Relaxed structures from a DFT study of S on O's site next to Si on Hf's site in HfO2 (P21/c); at a 4-fold site of O

They can include metastable forms, forms that only their symmetry keeps from distorting, and reference structures, such as a clean host or a free molecule. Many lattices were held, and may come from another functional. Learned potentials proposed many of the starting structures, and made any amorphous part.

A supercell with the defect (31 Hf, 63 O, 1 S and 1 Si atoms), relaxed in r2SCAN:
96
Lattice="1.7293 0 -10.4475 9.3624 0 5.2101 -5.1136 -10.3633 0.0068" pbc="T T T"
O -1.297 -8.671 -9.676
Hf 0.402 -2.369 -9.331
Hf -2.472 -10.161 -8.945
O -0.796 -6.077 -8.61
O 4.354 -0.874 -8.636
O 1.057 -3.881 -7.951
O 1.052 -9.029 -7.932
O 1.535 -6.522 -7.716
O 1.511 -1.364 -7.731
O -1.75 -9.491 -7.033
O 3.378 -4.339 -7.035
Hf 5.099 -5.411 -6.767
Hf 5.078 -0.218 -6.755
Hf -0.033 -5.405 -6.733
Hf 2.218 -2.849 -6.361
Hf 2.189 -7.991 -6.316
Hf 7.293 -2.804 -6.299
O 3.951 -1.762 -6.056
O -1.23 -6.903 -5.978
O 3.895 -6.882 -6.029
O 5.762 -9.087 -5.465
O 0.6 -9.094 -5.332
O 0.64 -3.893 -5.341
O 5.724 -3.916 -5.327
O 1.094 -6.431 -5.104
O 6.238 -6.436 -5.138
O 6.205 -1.247 -5.108
S 1.318 -0.875 -4.909
O 2.933 -8.644 -4.438
O 2.963 -3.47 -4.431
O 8.045 -3.467 -4.413
O -2.272 -8.675 -4.349
Hf 4.654 -7.543 -4.176
Hf -0.468 -7.538 -4.117
Hf 4.626 -2.35 -4.137
Hf -0.498 -2.385 -4.049
Hf 1.718 -10.122 -3.726
Hf 1.762 -4.956 -3.707
Hf 6.858 -4.957 -3.707
O 8.549 -0.855 -3.456
Si -2.931 -9.883 -3.407
O -1.67 -6.074 -3.387
O 3.474 -6.066 -3.414
O 3.487 -0.714 -3.368
O 5.335 -9.052 -2.862
O 0.154 -9.008 -2.72
O 0.175 -3.93 -2.734
O 5.31 -3.83 -2.732
O 0.669 -6.516 -2.506
O 5.779 -6.524 -2.523
O 5.788 -1.333 -2.5
O 0.54 -1.494 -2.363
O -2.504 -9.473 -1.819
O 2.417 -9.472 -1.839
O 2.524 -4.271 -1.84
O 7.616 -4.321 -1.809
Hf 9.271 -0.107 -1.617
Hf -0.895 -5.387 -1.518
Hf 4.223 -5.381 -1.527
Hf 4.322 -0.234 -1.46
Hf 6.406 -7.997 -1.139
Hf 1.317 -7.944 -1.072
Hf 1.335 -2.829 -1.057
Hf 6.482 -2.801 -1.09
O -2.072 -6.897 -0.787
O 2.961 -6.781 -0.773
O 3.055 -1.694 -0.787
O 8.209 -1.716 -0.808
O 4.667 -8.793 -0.452
O -0.229 -9.095 -0.083
O -0.239 -3.924 -0.102
O 4.869 -3.892 -0.121
O 0.222 -6.438 0.123
O 5.372 -6.381 0.092
O 5.4 -1.254 0.125
O 0.234 -1.254 0.157
O 2.106 -8.655 0.794
O 2.086 -3.465 0.839
O 7.175 -3.478 0.798
Hf 3.85 -7.594 1.026
Hf -1.336 -7.553 1.102
Hf 3.808 -2.376 1.092
Hf 0.905 -10.121 1.544
Hf 0.913 -4.991 1.523
Hf 5.992 -4.96 1.516
O 2.622 -6.077 1.811
O 7.682 -0.892 1.828
O 4.811 -9.134 2.288
O 4.438 -3.855 2.504
O 4.914 -6.549 2.708
O 4.932 -1.334 2.73
O 1.683 -9.444 3.388
O 6.746 -4.302 3.42
Hf 8.488 -0.271 3.685
Hf 5.591 -7.975 4.1
O 7.274 -1.701 4.441

A supercell with the defect (31 Hf, 63 O, 1 S and 1 Si atoms), relaxed in HSE06:
96
Lattice="1.7293 0 -10.4475 9.3624 0 5.2101 -5.1136 -10.3633 0.0068" pbc="T T T"
O -1.288 -8.686 -9.692
Hf 0.397 -2.37 -9.325
Hf -2.468 -10.16 -8.944
O -0.807 -6.092 -8.593
O 4.342 -0.891 -8.62
O 1.07 -3.884 -7.959
O 1.062 -9.032 -7.942
O 1.524 -6.521 -7.71
O 1.496 -1.364 -7.718
O 3.389 -4.323 -7.055
O -1.743 -9.479 -7.047
Hf 5.093 -5.415 -6.77
Hf 5.074 -0.22 -6.756
Hf -0.036 -5.406 -6.734
Hf 2.223 -2.85 -6.361
Hf 2.194 -7.993 -6.319
Hf 7.294 -2.808 -6.3
O -1.238 -6.888 -5.963
O 3.883 -6.867 -6.012
O 3.943 -1.749 -6.04
O 5.772 -9.089 -5.474
O 0.612 -9.093 -5.342
O 0.653 -3.892 -5.35
O 5.735 -3.915 -5.337
O 1.083 -6.432 -5.097
O 6.225 -6.439 -5.131
O 6.194 -1.248 -5.101
S 1.309 -0.88 -4.897
O 2.944 -8.662 -4.459
O -2.261 -8.682 -4.364
O 2.973 -3.483 -4.447
O 8.056 -3.486 -4.432
Hf 4.647 -7.541 -4.175
Hf -0.47 -7.535 -4.116
Hf 4.622 -2.349 -4.139
Hf -0.507 -2.385 -4.042
Hf 1.723 -10.122 -3.727
Hf 1.766 -4.954 -3.71
Hf 6.863 -4.957 -3.708
Si -2.927 -9.873 -3.411
O -1.679 -6.089 -3.371
O 3.464 -6.08 -3.399
O 8.538 -0.873 -3.434
O 3.476 -0.718 -3.357
O 5.342 -9.052 -2.869
O 0.168 -9.012 -2.73
O 0.184 -3.936 -2.745
O 5.321 -3.832 -2.742
O 0.658 -6.517 -2.499
O 5.769 -6.521 -2.516
O 5.774 -1.332 -2.493
O 0.514 -1.502 -2.348
O 2.431 -9.454 -1.859
O 2.532 -4.258 -1.857
O -2.487 -9.45 -1.832
O 7.628 -4.302 -1.828
Hf 9.269 -0.108 -1.613
Hf -0.899 -5.387 -1.519
Hf 4.218 -5.381 -1.528
Hf 4.316 -0.233 -1.461
Hf 6.411 -7.994 -1.142
Hf 1.324 -7.945 -1.074
Hf 1.338 -2.831 -1.058
Hf 6.486 -2.802 -1.092
O -2.086 -6.877 -0.767
O 2.958 -6.771 -0.76
O 3.044 -1.68 -0.772
O 8.199 -1.7 -0.786
O 4.68 -8.791 -0.457
O -0.216 -9.092 -0.093
O -0.227 -3.924 -0.111
O 4.879 -3.888 -0.131
O 0.214 -6.442 0.128
O 5.36 -6.378 0.098
O 5.387 -1.253 0.131
O 0.22 -1.256 0.171
O 2.12 -8.672 0.773
O 2.098 -3.483 0.819
O 7.185 -3.495 0.779
Hf 3.851 -7.595 1.019
Hf -1.342 -7.551 1.101
Hf 3.803 -2.376 1.09
Hf 0.91 -10.118 1.541
Hf 0.919 -4.993 1.521
Hf 5.998 -4.959 1.515
O 2.612 -6.094 1.825
O 7.666 -0.91 1.85
O 4.833 -9.126 2.279
O 4.449 -3.858 2.495
O 4.904 -6.548 2.715
O 4.918 -1.334 2.737
O 1.692 -9.429 3.369
O 6.76 -4.282 3.4
Hf 8.474 -0.28 3.696
Hf 5.594 -7.974 4.099
O 7.259 -1.686 4.465

A supercell with the defect (31 Hf, 63 O, 1 S and 1 Si atoms), relaxed in PBEsol:
96
Lattice="1.7293 0 -10.4475 9.3624 0 5.2101 -5.1136 -10.3633 0.0068" pbc="T T T"
O -1.297 -8.665 -9.673
Hf 0.405 -2.365 -9.333
Hf -2.474 -10.155 -8.946
O -0.797 -6.073 -8.611
O 4.353 -0.872 -8.638
O 1.052 -9.028 -7.93
O 1.056 -3.88 -7.949
O 1.535 -6.522 -7.717
O 1.51 -1.363 -7.734
O -1.75 -9.495 -7.034
O 3.379 -4.34 -7.036
Hf 5.101 -5.415 -6.767
Hf 5.08 -0.222 -6.755
Hf -0.032 -5.412 -6.732
Hf 2.213 -2.853 -6.361
Hf 2.187 -7.995 -6.315
Hf 7.291 -2.809 -6.301
O 3.946 -1.761 -6.054
O -1.232 -6.905 -5.979
O 3.895 -6.885 -6.031
O 5.762 -9.09 -5.457
O 0.601 -9.095 -5.331
O 0.64 -3.895 -5.338
O 5.723 -3.917 -5.326
O 1.093 -6.431 -5.105
O 6.238 -6.435 -5.14
O 6.204 -1.246 -5.112
S 1.323 -0.879 -4.918
O -2.269 -8.671 -4.352
O 2.933 -8.641 -4.436
O 2.963 -3.468 -4.432
O 8.046 -3.465 -4.415
Hf 4.655 -7.538 -4.174
Hf -0.469 -7.534 -4.116
Hf -0.494 -2.379 -4.051
Hf 4.628 -2.346 -4.137
Hf 1.715 -10.118 -3.727
Hf 1.759 -4.951 -3.708
Hf 6.856 -4.952 -3.707
O 8.548 -0.853 -3.46
Si -2.939 -9.888 -3.403
O -1.669 -6.07 -3.388
O 3.474 -6.062 -3.416
O 3.491 -0.721 -3.367
O 5.334 -9.048 -2.856
O 0.153 -9.007 -2.717
O 0.177 -3.922 -2.729
O 5.311 -3.828 -2.729
O 0.668 -6.515 -2.509
O 5.778 -6.525 -2.524
O 5.792 -1.334 -2.503
O 0.553 -1.483 -2.374
O -2.501 -9.475 -1.807
O 2.415 -9.476 -1.837
O 2.525 -4.275 -1.839
O 7.617 -4.322 -1.81
Hf 9.271 -0.112 -1.619
Hf -0.893 -5.39 -1.517
Hf 4.226 -5.387 -1.528
Hf 4.328 -0.239 -1.458
Hf 6.402 -8.005 -1.137
Hf 1.314 -7.949 -1.072
Hf 1.334 -2.831 -1.061
Hf 6.48 -2.807 -1.091
O -2.072 -6.898 -0.786
O 2.963 -6.787 -0.777
O 3.058 -1.698 -0.788
O 8.212 -1.719 -0.808
O 4.665 -8.804 -0.443
O -0.229 -9.096 -0.08
O -0.238 -3.924 -0.1
O 4.871 -3.894 -0.119
O 0.222 -6.436 0.12
O 5.371 -6.383 0.089
O 5.404 -1.255 0.126
O 0.235 -1.254 0.151
O 2.104 -8.649 0.795
O 2.087 -3.462 0.837
O 7.177 -3.476 0.798
Hf 3.85 -7.588 1.026
Hf -1.334 -7.547 1.104
Hf 3.81 -2.371 1.092
Hf 0.903 -10.115 1.544
Hf 0.912 -4.984 1.521
Hf 5.99 -4.955 1.516
O 2.623 -6.073 1.808
O 7.685 -0.888 1.827
O 4.806 -9.128 2.296
O 4.439 -3.852 2.506
O 4.914 -6.548 2.706
O 4.932 -1.334 2.728
O 1.684 -9.447 3.391
O 6.747 -4.304 3.419
Hf 8.49 -0.274 3.685
Hf 5.588 -7.976 4.103
O 7.275 -1.705 4.439

A supercell with the defect (31 Hf, 63 O, 1 S and 1 Si atoms), relaxed in RPBE:
96
Lattice="1.7293 0 -10.4475 9.3624 0 5.2101 -5.1136 -10.3633 0.0068" pbc="T T T"
O -1.319 -8.633 -9.641
Hf 0.41 -2.366 -9.342
Hf -2.475 -10.16 -8.944
O 4.381 -0.836 -8.669
O -0.775 -6.043 -8.641
O 1.041 -9.023 -7.917
O 1.037 -3.875 -7.942
O 1.551 -6.524 -7.72
O 1.53 -1.363 -7.748
O -1.765 -9.518 -7.006
O 3.354 -4.371 -6.998
Hf 5.105 -5.406 -6.765
Hf 5.082 -0.217 -6.755
Hf -0.031 -5.41 -6.73
Hf 2.209 -2.847 -6.36
Hf 2.187 -7.992 -6.309
Hf 7.295 -2.8 -6.297
O 3.92 -6.915 -6.062
O 3.966 -1.789 -6.086
O -1.217 -6.936 -6.003
O 5.749 -9.087 -5.449
O 0.584 -9.098 -5.32
O 0.624 -3.897 -5.329
O 5.708 -3.918 -5.316
O 1.104 -6.431 -5.109
O 6.257 -6.429 -5.146
O 6.219 -1.243 -5.118
S 1.341 -0.865 -4.943
O 2.911 -8.606 -4.395
O 2.938 -3.439 -4.401
O 8.026 -3.43 -4.379
O -2.301 -8.663 -4.309
Hf 4.661 -7.542 -4.177
Hf -0.476 -7.544 -4.115
Hf -0.473 -2.375 -4.064
Hf 4.625 -2.35 -4.136
Hf 1.711 -10.122 -3.723
Hf 1.757 -4.957 -3.702
Hf 6.855 -4.954 -3.703
O 8.57 -0.82 -3.498
Si -2.962 -9.911 -3.389
O -1.65 -6.04 -3.419
O 3.497 -6.03 -3.448
O 3.492 -0.713 -3.383
O 5.323 -9.048 -2.849
O 0.133 -9.004 -2.705
O 0.164 -3.907 -2.718
O 5.296 -3.824 -2.721
O 0.681 -6.517 -2.514
O 5.794 -6.532 -2.529
O 5.804 -1.337 -2.511
O 0.615 -1.456 -2.403
O -2.543 -9.524 -1.78
O 2.383 -9.517 -1.795
O 7.592 -4.357 -1.772
O 2.508 -4.299 -1.81
Hf 9.27 -0.11 -1.624
Hf -0.892 -5.385 -1.515
Hf 4.231 -5.383 -1.528
Hf 4.329 -0.238 -1.459
Hf 6.397 -8.01 -1.129
Hf 1.31 -7.944 -1.067
Hf 1.335 -2.821 -1.062
Hf 6.482 -2.802 -1.087
O -2.043 -6.937 -0.822
O 2.973 -6.805 -0.802
O 8.24 -1.751 -0.845
O 3.082 -1.727 -0.812
O 4.647 -8.812 -0.433
O -0.247 -9.101 -0.068
O -0.251 -3.924 -0.093
O 4.86 -3.899 -0.109
O 0.234 -6.43 0.117
O 5.387 -6.385 0.084
O 5.424 -1.253 0.12
O 0.256 -1.247 0.132
O 2.079 -8.613 0.836
O 7.162 -3.44 0.835
O 2.063 -3.427 0.872
Hf 3.848 -7.591 1.034
Hf -1.33 -7.552 1.106
Hf 3.812 -2.374 1.093
Hf 0.91 -4.985 1.526
Hf 5.991 -4.956 1.517
Hf 0.904 -10.121 1.551
O 2.646 -6.037 1.781
O 7.722 -0.852 1.787
O 4.77 -9.146 2.305
O 4.426 -3.847 2.516
O 4.929 -6.553 2.7
O 4.952 -1.334 2.722
O 1.669 -9.479 3.427
O 6.72 -4.343 3.458
Hf 8.515 -0.259 3.666
Hf 5.589 -7.973 4.104
O 7.309 -1.736 4.394
